Relaxed structures from a DFT study of gaseous ZnMe(OiPr); name: isopropoxo(methyl)zinc

They can include metastable forms and fragments. An ion may have rearranged or come apart. Learned potentials proposed many of the starting structures.

The neutral form of ZnMe(OiPr) (4 C, 10 H, 1 O and 1 Zn atoms, singlet), relaxed in ωB97X-D3(BJ):
16
pbc="F F F"
Zn -0.371 -1.274 0.876
C 0.461 -2.931 1.396
H -0.294 -3.665 1.721
H 1.165 -2.777 2.229
H 1.02 -3.372 0.555
C 0.489 1.902 0.289
C -0.729 1.243 -0.357
C -0.409 0.72 -1.757
O -1.249 0.22 0.464
H 0.853 2.758 -0.302
H 1.318 1.174 0.372
H 0.24 2.255 1.301
H -1.522 2.01 -0.452
H -1.295 0.235 -2.195
H 0.406 -0.027 -1.709
H -0.082 1.528 -2.431

The cation of ZnMe(OiPr) (4 C, 10 H, 1 O and 1 Zn atoms, charge +1, doublet), relaxed in ωB97X-D3(BJ):
16
pbc="F F F"
Zn -0.28 -1.463 0.829
C 0.131 -3.331 0.767
H 0.409 -3.617 -0.258
H -0.75 -3.908 1.081
H 0.969 -3.546 1.447
C 0.727 2.176 0.435
C -0.554 1.347 -0.036
C -0.42 0.787 -1.438
O -0.702 0.415 0.948
H 0.808 3.001 -0.288
H 1.616 1.533 0.382
H 0.581 2.565 1.45
H -1.375 2.085 0.086
H -1.321 0.214 -1.711
H 0.47 0.14 -1.524
H -0.309 1.601 -2.169

The anion of ZnMe(OiPr) (4 C, 10 H, 1 O and 1 Zn atoms, charge -1, doublet), relaxed in ωB97X-D3(BJ):
16
pbc="F F F"
Zn 1.076 0.187 2.063
C 2.592 0.908 0.902
H 3.247 0.074 0.582
H 3.221 1.632 1.448
H 2.202 1.401 -0.01
C -2.322 0.071 -0.376
C -0.822 -0.006 -0.054
C -0.148 -1.106 -0.888
O -0.646 -0.215 1.309
H -2.789 0.874 0.217
H -2.808 -0.88 -0.098
H -2.509 0.265 -1.448
H -0.372 0.963 -0.383
H -0.567 -2.089 -0.611
H 0.934 -1.124 -0.678
H -0.288 -0.953 -1.975
